Relaxed point defects in Ca5Pt3 (I4/mcm)

Each is one defect in a periodic cell, named by the atoms that it adds and removes. Nearby atoms may have rearranged, and its site needn't be the most stable one. Unless it was free, the lattice is the bulk crystal's, which may come from another functional.

One interstitial H atom (Ca10HPt6), relaxed in r2SCAN with the lattice free:
17
Lattice="-7.5768 0 0.0001 -7.5768 -7.5768 0 18.9422 18.9419 6.9712" pbc="T T T"
Pt -10.434 -6.587 0.005
Ca -3.825 -3.766 0.047
Pt -4.793 -0.946 0.005
Ca -0.036 0.022 0.047
Pt -6.645 -4.734 0.09
Pt -8.581 -2.798 0.09
Ca -1.336 2.511 2.029
Ca 1.263 5.11 2.029
Ca -2.576 -1.226 2.07
Ca -5.073 1.271 2.07
Pt 3.752 3.811 3.533
H 3.752 7.599 3.533
Pt 7.54 7.599 3.533
Ca 2.504 6.35 4.995
Ca 5.001 8.847 4.996
Ca 8.84 10.088 5.037
Ca 6.241 12.687 5.037
